Relaxed structures from a DFT study of these cases:
- trimethylgallium adsorbed on a full inhibitor layer of butanethiol (bound by BuSH → C4H9S* + ½ H2; 5.9 per nm²) on bare Mo(110)
- the reaction GaMe3 → GaMe2* + Me* (GaMe3 = trimethylgallium) at a full inhibitor layer of butanethiol (bound by BuSH → C4H9S* + ½ H2; 5.9 per nm²) on bare Mo(110)
- the reaction GaMe3 → C3H8Ga* + H* (by C-H scission; GaMe3 = trimethylgallium) at a full inhibitor layer of butanethiol (bound by BuSH → C4H9S* + ½ H2; 5.9 per nm²) on bare Mo(110)
- the reaction [C4H9S]* + GaMe3 → Me* + [C4H9S]GaMe2 (GaMe3 = trimethylgallium) at a full inhibitor layer of butanethiol (bound by BuSH → C4H9S* + ½ H2; 5.9 per nm²) on bare Mo(110)
- trimethylgallium adsorbed on a full inhibitor layer of butanethiol (bound by BuSH → C4H9S* + ½ H2; 5.9 per nm²), less one molecule per cell, on bare Mo(110)
- the reaction GaMe3 → GaMe2* + Me* (GaMe3 = trimethylgallium) at a full inhibitor layer of butanethiol (bound by BuSH → C4H9S* + ½ H2; 5.9 per nm²), less one molecule per cell, on bare Mo(110)
- the reaction GaMe3 → C3H8Ga* + H* (by C-H scission; GaMe3 = trimethylgallium) at a full inhibitor layer of butanethiol (bound by BuSH → C4H9S* + ½ H2; 5.9 per nm²), less one molecule per cell, on bare Mo(110)
- the reaction [C4H9S]* + GaMe3 → Me* + [C4H9S]GaMe2 (GaMe3 = trimethylgallium) at a full inhibitor layer of butanethiol (bound by BuSH → C4H9S* + ½ H2; 5.9 per nm²), less one molecule per cell, on bare Mo(110)

They can include metastable forms and reference structures, such as a clean host or a free molecule. Learned potentials proposed many of the starting structures, and made any amorphous part.

A slab (C35GaH81Mo88S8), relaxed in r2SCAN+rVV10 with the first 44 atoms held:
213
Lattice="12.9631 0 0 -6.1003 11.8623 0 0 0 30" pbc="T T F"
Mo 6.482 0 6
Mo 9.15 0.539 6
Mo 11.819 1.078 6
Mo 1.525 1.618 6
Mo 4.194 2.157 6
Mo 6.863 2.696 6
Mo 9.532 3.235 6
Mo -0.762 3.774 6
Mo 1.906 4.314 6
Mo 4.575 4.853 6
Mo 7.244 5.392 6
Mo -3.05 5.931 6
Mo -0.381 6.47 6
Mo 2.288 7.01 6
Mo 4.957 7.549 6
Mo 7.625 8.088 6
Mo -2.669 8.627 6
Mo 0 9.166 6
Mo 2.669 9.706 6
Mo 5.338 10.245 6
Mo -4.957 10.784 6
Mo -2.288 11.323 6
Mo 0 0 8.223
Mo 2.669 0.539 8.223
Mo 5.338 1.078 8.223
Mo 8.007 1.618 8.223
Mo 10.676 2.157 8.223
Mo 0.381 2.696 8.223
Mo 3.05 3.235 8.223
Mo 5.719 3.774 8.223
Mo 8.388 4.314 8.223
Mo -1.906 4.853 8.223
Mo 0.763 5.392 8.223
Mo 3.431 5.931 8.223
Mo 6.1 6.47 8.223
Mo 8.769 7.01 8.223
Mo -1.525 7.549 8.223
Mo 1.144 8.088 8.223
Mo 3.813 8.627 8.223
Mo 6.482 9.166 8.223
Mo -3.813 9.706 8.223
Mo -1.144 10.245 8.223
Mo 1.525 10.784 8.223
Mo 4.194 11.323 8.223
Mo 9.144 0.541 10.447
Mo 11.804 1.1 10.444
Mo 1.549 1.606 10.442
Mo 6.833 2.721 10.437
Mo 1.881 4.342 10.431
Mo 7.254 5.377 10.439
Mo -3.052 5.946 10.444
Mo 2.304 7.005 10.449
Mo 7.61 8.097 10.449
Mo -2.644 8.611 10.433
Mo 2.659 9.719 10.441
Mo 5.357 10.226 10.434
Mo -2.309 11.335 10.426
Mo 0.391 11.841 10.434
Mo 4.182 2.162 10.46
Mo 9.55 3.236 10.486
Mo -0.782 3.765 10.47
Mo 4.553 4.855 10.469
Mo -0.38 6.466 10.483
Mo 4.971 7.546 10.459
Mo 0.014 9.169 10.461
Mo -4.954 10.782 10.459
Mo 7.965 1.597 12.546
Mo -0.001 0.019 12.559
Mo 5.326 1.048 12.564
Mo 0.394 2.712 12.589
Mo 3.049 3.265 12.626
Mo 8.374 4.327 12.639
Mo 0.841 5.421 12.602
Mo 6.139 6.482 12.595
Mo 8.77 6.982 12.609
Mo 1.145 8.059 12.616
Mo 3.853 8.656 12.572
Mo -3.768 9.712 12.564
Mo -1.147 10.239 12.586
Mo 4.213 11.266 12.573
Mo 10.624 2.087 12.745
Mo 5.762 3.759 12.708
Mo -1.903 4.847 12.69
Mo 3.426 5.917 12.664
Mo -1.504 7.538 12.685
Mo 6.52 9.184 12.724
Mo 1.539 10.792 12.742
Mo 2.643 0.521 12.756
S 9.154 0.57 14.345
S 4.006 1.957 14.374
S -1.016 3.34 14.391
S 4.697 7.314 14.378
S 0.216 9.486 14.409
S -5.087 10.631 14.358
S -2.8 6.572 14.546
S 7.22 3.701 14.705
H 7.439 5.974 15.563
H -2.517 8.661 15.73
H 1.342 3.829 15.873
C 7.215 5.007 16.022
H 0.317 11.232 16.004
C 9.209 1.005 16.147
H 9.261 2.095 16.145
H 4.186 3.559 16.08
C 4.224 6.959 16.136
C -2.684 7.637 16.075
C 0.266 10.149 16.144
C 4.029 2.48 16.156
C -0.716 3.358 16.216
H 4.303 5.875 16.242
H 3.171 7.238 16.212
C -5.202 10.356 16.192
H 11.294 0.58 16.302
H 0.364 5.214 16.302
H 7.843 9.273 16.314
H 6.203 5.036 16.435
H -3.148 10.912 16.44
H 6.055 1.873 16.464
H -0.596 2.311 16.501
H 3.022 2.298 16.542
C 0.53 4.156 16.535
H -3.676 7.573 16.53
H 2.359 9.833 16.484
H 6.758 10.669 16.49
H 8.244 0.708 16.564
H -0.626 7.31 16.574
H -0.707 9.906 16.58
H -1.613 3.762 16.694
H 9.228 4.663 16.653
H 1.813 0.309 16.882
C 10.379 0.384 16.873
H 6.154 7.548 16.865
C -4.109 11.09 16.942
H 4.173 11.155 16.902
C 5.101 1.828 17.001
C -1.612 7.143 17.025
C 1.407 9.629 16.99
C 8.221 4.611 17.088
C 5.101 7.691 17.133
H 1.334 8.538 17.084
H 4.909 8.769 17.066
H 4.863 0.771 17.158
H -1.713 6.058 17.15
H 8.056 3.561 17.36
H 2.984 4.66 17.66
C 0.957 3.997 17.992
H 8.312 6.508 18.11
H 10.513 2.034 18.249
H 1.2 2.944 18.185
H 5.5 3.593 18.155
H 1.897 5.936 18.195
H 1.46 11.365 18.249
C 10.504 0.938 18.291
C 5.228 2.547 18.344
C 2.149 4.881 18.326
H -1.608 8.893 18.283
C 8.154 5.452 18.356
C -1.688 7.807 18.397
H -3.905 9.556 18.425
C 1.385 10.28 18.372
C -4.02 10.645 18.399
H -0.309 0.768 18.469
H 0.107 4.236 18.648
H 5.095 6.126 18.6
C 4.875 7.199 18.56
H -1.909 11.055 18.676
H 7.238 1.874 18.801
H 4.249 2.576 18.837
H 7.146 5.388 18.779
H 3.817 7.293 18.818
H -2.678 7.621 18.829
H 3.469 9.91 18.829
H 0.409 10.101 18.839
H 9.614 0.664 18.869
H -4.962 10.861 18.91
C 11.755 0.442 19
H 10.187 5.042 18.994
H 0.383 7.505 18.961
H 5.675 11.212 19.036
H 3.138 0.528 19.131
C -2.866 11.302 19.142
C 6.252 1.913 19.274
H 2.507 4.747 19.349
H 6.785 7.88 19.332
C 2.488 9.793 19.297
C 9.17 5 19.394
C -0.617 7.314 19.358
H 5.968 0.891 19.533
H -0.707 6.238 19.526
H 2.363 8.736 19.542
C 5.723 7.943 19.582
H 5.456 9.001 19.616
H 8.983 3.966 19.697
H 11.819 0.814 20.025
H 6.353 2.479 20.203
H 2.498 10.35 20.237
H -2.823 10.986 20.186
H 9.142 5.619 20.293
H -0.689 7.807 20.33
H 1.401 1.651 20.429
H -1.48 3.327 20.525
H 5.589 7.536 20.586
H 2.901 2.502 20.855
C 1.873 2.305 21.164
H 1.406 6.423 21.164
C -1.123 3.805 21.44
Ga 0.834 3.947 21.44
H -1.627 4.766 21.547
H 2.803 5.575 21.847
C 1.715 5.648 21.869
H 1.916 1.747 22.105
H -1.435 3.163 22.27
H 1.411 5.985 22.864

A slab (C32H72Mo88S8), relaxed in r2SCAN+rVV10 with the first 44 atoms held:
200
Lattice="12.9631 0 0 -6.1003 11.8623 0 0 0 27.5" pbc="T T F"
Mo 6.482 0 6
Mo 9.15 0.539 6
Mo 11.819 1.078 6
Mo 1.525 1.618 6
Mo 4.194 2.157 6
Mo 6.863 2.696 6
Mo 9.532 3.235 6
Mo -0.762 3.774 6
Mo 1.906 4.314 6
Mo 4.575 4.853 6
Mo 7.244 5.392 6
Mo -3.05 5.931 6
Mo -0.381 6.47 6
Mo 2.288 7.01 6
Mo 4.957 7.549 6
Mo 7.625 8.088 6
Mo -2.669 8.627 6
Mo 0 9.166 6
Mo 2.669 9.706 6
Mo 5.338 10.245 6
Mo -4.957 10.784 6
Mo -2.288 11.323 6
Mo 0 0 8.223
Mo 2.669 0.539 8.223
Mo 5.338 1.078 8.223
Mo 8.007 1.618 8.223
Mo 10.676 2.157 8.223
Mo 0.381 2.696 8.223
Mo 3.05 3.235 8.223
Mo 5.719 3.774 8.223
Mo 8.388 4.314 8.223
Mo -1.906 4.853 8.223
Mo 0.763 5.392 8.223
Mo 3.431 5.931 8.223
Mo 6.1 6.47 8.223
Mo 8.769 7.01 8.223
Mo -1.525 7.549 8.223
Mo 1.144 8.088 8.223
Mo 3.813 8.627 8.223
Mo 6.482 9.166 8.223
Mo -3.813 9.706 8.223
Mo -1.144 10.245 8.223
Mo 1.525 10.784 8.223
Mo 4.194 11.323 8.223
Mo 9.145 0.541 10.447
Mo 11.802 1.101 10.442
Mo 1.549 1.606 10.439
Mo 6.833 2.721 10.437
Mo 1.88 4.341 10.43
Mo 7.253 5.378 10.443
Mo -3.054 5.948 10.443
Mo 2.303 7.005 10.449
Mo -2.645 8.611 10.434
Mo 2.66 9.718 10.443
Mo 5.357 10.226 10.435
Mo -2.309 11.335 10.425
Mo 0.391 11.841 10.436
Mo 4.182 2.16 10.46
Mo 9.547 3.235 10.482
Mo -0.784 3.767 10.468
Mo 4.554 4.854 10.469
Mo -0.378 6.467 10.479
Mo 4.97 7.545 10.462
Mo 7.61 8.097 10.452
Mo 0.013 9.168 10.46
Mo -4.951 10.783 10.458
Mo 7.968 1.595 12.547
Mo 0.001 0.022 12.557
Mo 5.327 1.048 12.565
Mo 0.398 2.706 12.586
Mo 3.048 3.265 12.623
Mo 8.374 4.328 12.638
Mo 0.836 5.418 12.603
Mo 6.138 6.486 12.601
Mo 8.774 6.982 12.618
Mo 1.145 8.056 12.615
Mo 3.859 8.654 12.577
Mo -3.765 9.711 12.564
Mo -1.148 10.237 12.584
Mo 4.214 11.265 12.575
Mo 10.627 2.092 12.744
Mo 5.759 3.756 12.712
Mo -1.907 4.845 12.667
Mo 3.42 5.912 12.661
Mo -1.505 7.536 12.689
Mo 6.523 9.184 12.72
Mo 1.541 10.79 12.736
Mo 2.648 0.524 12.758
S 9.17 0.586 14.347
S 4 1.963 14.376
S -1.01 3.365 14.377
S 4.671 7.284 14.38
S 0.216 9.487 14.407
S -5.089 10.635 14.355
S -2.794 6.602 14.573
S 7.22 3.708 14.708
H 7.445 5.978 15.577
H -2.537 8.728 15.711
H 1.334 3.863 15.931
C 7.221 5.009 16.032
H 0.356 11.275 15.953
C 9.221 1.058 16.138
H 9.29 2.147 16.112
H 4.094 3.545 16.116
C 4.21 6.95 16.144
C -2.699 7.709 16.075
C 0.288 10.197 16.123
C 3.977 2.459 16.17
C -0.742 3.413 16.203
H 3.158 7.234 16.224
C -5.256 10.351 16.182
H 11.299 0.611 16.333
H 0.342 5.265 16.266
H 4.286 5.867 16.265
H 7.826 9.273 16.31
H 6.211 5.038 16.45
H 6.684 10.628 16.444
H 6.017 1.899 16.477
H 2.972 2.233 16.539
H -0.632 2.371 16.51
C 0.495 4.216 16.544
H -3.694 7.648 16.526
H 2.378 9.866 16.461
H -3.237 10.998 16.509
H 8.246 0.788 16.552
H 9.236 4.652 16.642
H -0.643 7.408 16.598
H -0.685 9.978 16.572
H -1.648 3.828 16.653
H 6.148 7.552 16.839
H 1.649 0.338 16.912
C 10.372 0.437 16.893
H 4.153 11.211 16.943
C 5.064 1.831 17.015
C -1.631 7.245 17.046
H 4.902 8.771 17.044
C 1.426 9.677 16.973
C -4.224 11.128 16.973
C 8.235 4.607 17.089
C 5.098 7.694 17.121
H 1.345 8.589 17.081
H 4.853 0.767 17.168
H -1.724 6.162 17.192
H 8.064 3.559 17.363
H 2.918 4.696 17.872
C 0.84 4.108 18.026
H 8.359 6.503 18.11
H 10.507 2.118 18.228
H 5.423 3.6 18.173
H 1.811 6.034 18.155
H 1.507 11.427 18.212
C 10.479 1.024 18.299
H 1.063 3.061 18.27
H -1.66 9.021 18.267
C 1.414 10.345 18.346
C 5.181 2.547 18.36
C 2.016 4.992 18.411
C 8.195 5.448 18.359
C -1.721 7.936 18.404
C -4.174 10.678 18.43
H -0.343 0.804 18.516
H -3.933 9.611 18.457
H -0.04 4.374 18.626
H 5.119 6.149 18.607
C 4.896 7.221 18.557
H 7.213 1.929 18.794
H 7.193 5.393 18.799
H 3.842 7.318 18.83
H -2.709 7.741 18.836
H 3.492 9.95 18.81
H 0.435 10.187 18.813
H -2.153 11.348 18.844
H 9.572 0.781 18.864
H 4.207 2.546 18.863
H -5.167 10.775 18.878
C 11.705 0.529 19.048
H 10.235 5.024 18.963
H 0.353 7.666 18.975
H 5.592 11.302 19.138
H 2.704 0.666 19.249
C 6.232 1.938 19.277
H 6.82 7.907 19.285
C 2.509 9.851 19.278
C -3.161 11.46 19.253
C 9.225 4.987 19.381
C -0.644 7.482 19.379
H 5.981 0.906 19.533
H 2.234 4.945 19.481
H 2.369 8.797 19.528
H -0.724 6.412 19.582
C 5.763 7.978 19.552
H 5.501 9.039 19.57
H 9.034 3.953 19.682
H 11.764 0.948 20.055
H 6.325 2.501 20.208
H 2.526 10.415 20.213
H 9.214 5.606 20.281
H -0.719 8.01 20.333
H -3.139 11.125 20.292
H 5.645 7.592 20.567

A slab (C35GaH81Mo88S8), relaxed in r2SCAN+rVV10 with the first 44 atoms held:
213
Lattice="12.9631 0 0 -6.1003 11.8623 0 0 0 30" pbc="T T F"
Mo 6.482 0 6
Mo 9.15 0.539 6
Mo 11.819 1.078 6
Mo 1.525 1.618 6
Mo 4.194 2.157 6
Mo 6.863 2.696 6
Mo 9.532 3.235 6
Mo -0.762 3.774 6
Mo 1.906 4.314 6
Mo 4.575 4.853 6
Mo 7.244 5.392 6
Mo -3.05 5.931 6
Mo -0.381 6.47 6
Mo 2.288 7.01 6
Mo 4.957 7.549 6
Mo 7.625 8.088 6
Mo -2.669 8.627 6
Mo 0 9.166 6
Mo 2.669 9.706 6
Mo 5.338 10.245 6
Mo -4.957 10.784 6
Mo -2.288 11.323 6
Mo 0 0 8.223
Mo 2.669 0.539 8.223
Mo 5.338 1.078 8.223
Mo 8.007 1.618 8.223
Mo 10.676 2.157 8.223
Mo 0.381 2.696 8.223
Mo 3.05 3.235 8.223
Mo 5.719 3.774 8.223
Mo 8.388 4.314 8.223
Mo -1.906 4.853 8.223
Mo 0.763 5.392 8.223
Mo 3.431 5.931 8.223
Mo 6.1 6.47 8.223
Mo 8.769 7.01 8.223
Mo -1.525 7.549 8.223
Mo 1.144 8.088 8.223
Mo 3.813 8.627 8.223
Mo 6.482 9.166 8.223
Mo -3.813 9.706 8.223
Mo -1.144 10.245 8.223
Mo 1.525 10.784 8.223
Mo 4.194 11.323 8.223
Mo 9.139 0.518 10.447
Mo 11.807 1.099 10.424
Mo 6.83 2.714 10.445
Mo 1.906 4.324 10.439
Mo 7.26 5.379 10.411
Mo 2.272 7.04 10.45
Mo 7.617 8.087 10.443
Mo -2.651 8.614 10.421
Mo 0.011 9.189 10.446
Mo 5.361 10.226 10.436
Mo -4.96 10.778 10.436
Mo -2.304 11.337 10.43
Mo 6.501 0.002 10.493
Mo 1.552 1.627 10.471
Mo 4.18 2.152 10.493
Mo 9.515 3.216 10.489
Mo -0.772 3.755 10.455
Mo 4.547 4.867 10.451
Mo -3.039 5.925 10.459
Mo -0.39 6.451 10.469
Mo 4.962 7.566 10.465
Mo 2.679 9.716 10.462
Mo -3.748 9.681 12.544
Mo 5.299 1.061 12.595
Mo 0.363 2.758 12.617
Mo 5.75 3.848 12.599
Mo 8.37 4.342 12.591
Mo 0.772 5.387 12.597
Mo 3.445 5.89 12.634
Mo 6.132 6.531 12.599
Mo 8.763 6.985 12.607
Mo -1.496 7.547 12.631
Mo 1.175 8.056 12.59
Mo 3.857 8.608 12.596
Mo -1.133 10.191 12.594
Mo 4.229 11.304 12.559
Mo 6.855 11.857 12.554
Mo 2.604 0.475 12.715
Mo 10.653 2.127 12.651
Mo -1.948 4.86 12.682
Mo 7.96 1.645 12.751
Mo 3.064 3.269 12.777
Mo 6.553 9.213 12.765
Mo 1.49 10.753 12.793
S 8.982 0.198 14.377
S -5.003 10.698 14.359
S 3.752 1.627 14.462
S -1.107 3.072 14.525
S 7.241 3.256 14.506
S -2.696 6.475 14.475
S 5.45 7.851 14.494
C 3.771 4.619 14.58
S 0.034 9.811 14.645
H 3.778 5.728 14.741
Ga 1.399 6.624 14.871
H 4.748 4.297 14.954
H 3.001 4.26 15.263
H 1.006 4.124 15.688
H 5.943 0.084 15.821
H 11.607 1.031 15.786
H 8.09 5.073 15.823
H 2.764 8.686 15.756
H 9.154 3.673 15.917
H -1.627 10.982 15.891
H 0.206 1.818 16.024
C -0.871 1.98 16.02
C 8.111 3.995 15.988
C -2.092 7.302 16.038
H -1.002 7.277 16.005
H 7.277 7.389 15.958
H -2.415 8.343 15.96
C -0.542 10.943 16.018
H 2.081 2.101 16.074
C 0.855 5.118 16.102
H 5.98 6.191 16.096
C 6.199 7.264 16.107
C 8.83 0.529 16.183
C 3.059 1.628 16.189
C 2.257 7.83 16.194
H 6.531 10.457 16.229
C -5.395 10.796 16.179
H 9.252 1.524 16.318
H -0.205 5.223 16.331
H 0.719 0 16.394
H 7.757 0.586 16.37
H 2.915 0.584 16.475
H 2.973 7.198 16.727
H 4.12 3.376 16.857
H 1.499 8.164 16.906
H 3.019 10.37 16.855
H 4.474 11.344 16.888
H 1.437 5.238 17.022
H -3.453 10.279 16.973
H 8.336 8.979 17.073
C 3.395 11.372 17.078
C 3.901 2.365 17.21
H -2.465 5.519 17.165
C -2.668 6.593 17.245
H 9.205 6.697 17.213
C -4.51 10.063 17.168
H 4.864 1.862 17.331
C -1.311 2.579 17.338
C 7.456 3.602 17.302
H 6.439 4.009 17.341
H 7.346 2.513 17.356
H 10.561 2.613 17.393
H -0.961 3.614 17.404
H 4.61 7.863 17.426
C 5.701 7.888 17.395
H 0.922 10.271 17.442
C -0.163 10.394 17.379
H 5.982 8.942 17.452
H -0.581 9.386 17.482
H -0.012 7.121 18.131
H 2.237 3.007 18.399
H 9.29 3.732 18.422
H -1.723 11.43 18.446
H 5.925 0.382 18.487
H 11.882 0.751 18.462
C -0.76 1.796 18.526
H 0.332 1.779 18.452
C 3.172 2.455 18.548
C 8.258 4.082 18.512
H 8.313 5.172 18.502
H 6.019 6.069 18.487
C -0.645 11.255 18.543
C 3.13 11.71 18.544
C -2.144 7.113 18.584
C 6.262 7.133 18.599
H 7.357 7.193 18.585
H -2.248 8.201 18.606
C -4.887 10.531 18.578
H -4.703 11.609 18.64
H 6.995 10.412 18.707
H 2.049 11.781 18.702
H 9.63 0.842 18.769
H 2.89 1.449 18.882
H -0.584 5.637 18.876
C -0.702 6.723 18.878
H 4.298 4.14 19.313
H 3.314 9.685 19.282
H -2.79 6.73 19.383
H 4.805 10.616 19.371
C 3.721 10.678 19.491
C 4.004 3.133 19.625
H -4.344 8.753 19.702
C -4.166 9.829 19.718
H -3.088 9.989 19.664
H 4.917 2.568 19.822
C 7.68 3.616 19.84
C -1.168 2.387 19.868
H 7.577 2.527 19.865
H -0.384 7.095 19.854
C 5.738 7.631 19.938
C -0.34 10.621 19.894
H 10.708 2.404 19.983
H -0.814 3.416 19.964
H 6.692 4.045 20.014
H 4.649 7.557 19.982
H -0.818 9.642 19.984
H 0.734 10.466 20.021
H 6.005 8.676 20.106
H 3.515 10.919 20.536
H 3.455 3.222 20.564
H -0.756 1.813 20.701
H 8.322 3.909 20.674
H -4.508 10.209 20.683
H -0.691 11.242 20.721
H 6.148 7.047 20.764

A slab (C35GaH81Mo88S8), relaxed in r2SCAN+rVV10 with the first 44 atoms held:
213
Lattice="12.9631 0 0 -6.1003 11.8623 0 0 0 30" pbc="T T F"
Mo 6.482 0 6
Mo 9.15 0.539 6
Mo 11.819 1.078 6
Mo 1.525 1.618 6
Mo 4.194 2.157 6
Mo 6.863 2.696 6
Mo 9.532 3.235 6
Mo -0.762 3.774 6
Mo 1.906 4.314 6
Mo 4.575 4.853 6
Mo 7.244 5.392 6
Mo -3.05 5.931 6
Mo -0.381 6.47 6
Mo 2.288 7.01 6
Mo 4.957 7.549 6
Mo 7.625 8.088 6
Mo -2.669 8.627 6
Mo 0 9.166 6
Mo 2.669 9.706 6
Mo 5.338 10.245 6
Mo -4.957 10.784 6
Mo -2.288 11.323 6
Mo 0 0 8.223
Mo 2.669 0.539 8.223
Mo 5.338 1.078 8.223
Mo 8.007 1.618 8.223
Mo 10.676 2.157 8.223
Mo 0.381 2.696 8.223
Mo 3.05 3.235 8.223
Mo 5.719 3.774 8.223
Mo 8.388 4.314 8.223
Mo -1.906 4.853 8.223
Mo 0.763 5.392 8.223
Mo 3.431 5.931 8.223
Mo 6.1 6.47 8.223
Mo 8.769 7.01 8.223
Mo -1.525 7.549 8.223
Mo 1.144 8.088 8.223
Mo 3.813 8.627 8.223
Mo 6.482 9.166 8.223
Mo -3.813 9.706 8.223
Mo -1.144 10.245 8.223
Mo 1.525 10.784 8.223
Mo 4.194 11.323 8.223
Mo 11.805 1.093 10.408
Mo 1.905 4.328 10.433
Mo 4.55 4.867 10.446
Mo 7.255 5.381 10.415
Mo 2.273 7.046 10.439
Mo 7.613 8.085 10.444
Mo -2.657 8.614 10.423
Mo 0.007 9.19 10.438
Mo 5.357 10.227 10.442
Mo -4.958 10.778 10.433
Mo -2.306 11.338 10.43
Mo 6.5 0.004 10.498
Mo 9.135 0.517 10.453
Mo 1.549 1.628 10.477
Mo 4.182 2.151 10.495
Mo 6.842 2.709 10.453
Mo 9.523 3.226 10.488
Mo -0.768 3.76 10.455
Mo -3.042 5.932 10.455
Mo -0.396 6.446 10.476
Mo 4.963 7.564 10.471
Mo 2.681 9.719 10.461
Mo -3.766 9.674 12.534
Mo 6.824 11.857 12.545
Mo 5.3 1.066 12.59
Mo 10.666 2.143 12.596
Mo 0.4 2.742 12.617
Mo 5.761 3.84 12.607
Mo 8.382 4.329 12.585
Mo 0.777 5.39 12.594
Mo 3.451 5.893 12.614
Mo 6.147 6.511 12.613
Mo 8.77 6.972 12.611
Mo -1.491 7.549 12.627
Mo 1.187 8.061 12.583
Mo 3.849 8.601 12.609
Mo -1.138 10.191 12.59
Mo 4.224 11.333 12.585
Mo 2.602 0.471 12.728
Mo 6.535 9.207 12.747
Mo 8.007 1.613 12.786
Mo 3.063 3.271 12.765
Mo -1.919 4.841 12.754
Mo 1.471 10.741 12.784
S -4.988 10.784 14.347
S 8.944 0.066 14.443
S 3.746 1.66 14.461
S -1.123 3.131 14.484
S 7.249 3.271 14.495
S -2.694 6.506 14.477
S 5.44 7.857 14.485
C 3.758 4.635 14.554
H 3.755 5.746 14.709
S -0.065 9.873 14.687
Ga 1.378 6.676 14.86
H 4.731 4.328 14.952
H 2.976 4.278 15.224
H 11.6 1.129 15.738
H 0.97 4.195 15.717
H 2.447 8.923 15.678
H -1.733 11.209 15.762
H 5.935 0.136 15.904
H 9.108 3.961 15.861
H 7.795 5.136 15.887
H 7.342 7.862 15.9
H 2.034 2.215 16.007
H 10.227 2.204 16.022
C 11.318 2.154 15.988
C 8.029 4.073 15.984
H -1.057 7.388 16.031
H -2.553 8.333 16.009
C -0.685 11.042 16.011
C 0.906 5.196 16.133
C -2.145 7.32 16.062
C 2.187 7.973 16.131
C 6.281 7.979 16.14
C -5.372 11.128 16.137
H 0.791 0.353 16.218
C 3.014 1.758 16.17
H 6.539 10.853 16.234
H 1.675 11.113 16.328
C 2.593 11.687 16.263
H 2.871 0.728 16.491
H -0.121 5.349 16.469
H 3.081 7.496 16.538
H 6.103 8.992 16.501
H 3.973 10.05 16.478
H 8.52 0.82 16.677
H 5.941 5.954 16.807
H 4.002 3.54 16.891
H 1.474 8.122 16.946
H 1.575 5.293 16.995
H -3.455 10.694 17.036
C 3.699 10.968 17.006
H -4.58 9.354 17.075
H 4.593 11.59 17.064
H 7.487 2.373 17.176
C 3.817 2.512 17.211
H 0.068 2.642 17.196
H -2.327 5.496 17.162
C -2.673 6.533 17.242
H 9.201 6.49 17.156
C 5.823 6.977 17.18
C -4.512 10.441 17.177
H 4.796 2.039 17.339
C -1.024 2.644 17.279
C 7.528 3.463 17.282
H -1.3 3.69 17.444
H 4.755 7.11 17.382
C -0.517 10.425 17.391
H 6.495 3.776 17.469
H -1.269 9.64 17.533
H 0.447 9.911 17.451
H 9.456 3.625 18.215
H -0.164 7.422 18.228
H 7.658 6.933 18.312
H 2.331 9.963 18.301
H 6.217 0.375 18.358
H 11.945 0.813 18.409
H 2.077 2.988 18.371
C 3.191 10.63 18.408
H 4.506 0.044 18.529
H 10.434 1.688 18.5
C 11.522 1.817 18.494
C 3.058 2.528 18.536
C 8.41 3.807 18.481
C 6.603 7.169 18.482
C -0.607 11.431 18.533
H 1.177 0.095 18.641
C -2.282 7.094 18.608
H -2.548 8.156 18.649
C -4.975 10.864 18.57
H 8.339 4.876 18.701
H 6.929 10.606 18.67
H 6.58 8.228 18.757
H 4.621 9.069 18.828
H 2.865 1.498 18.859
H -0.532 5.857 18.939
C -0.808 6.915 18.948
H 2.816 11.544 18.887
H 3.955 4.32 19.346
C 4.219 9.965 19.306
H 6.067 5.272 19.383
H -2.892 6.6 19.374
H 8.136 1.926 19.524
H 5.051 10.636 19.529
C 3.796 3.279 19.632
C 6.062 6.335 19.633
H -3.127 10.476 19.63
C 8.051 2.999 19.72
H -4.288 9.15 19.707
C -4.189 10.238 19.71
C -0.991 2.454 19.801
H 0.094 2.586 19.819
H 4.776 2.83 19.819
H -1.443 3.442 19.927
H 5.031 6.614 19.864
H -0.578 7.315 19.937
H 0.673 10.391 19.94
C -0.342 10.794 19.891
H 7.023 3.192 20.036
H -1.028 9.964 20.079
H 3.777 9.662 20.258
H 6.657 6.467 20.539
H 8.707 3.237 20.56
H 3.24 3.271 20.572
H 11.692 1.845 20.663
H -4.54 10.602 20.677
H -0.457 11.514 20.704
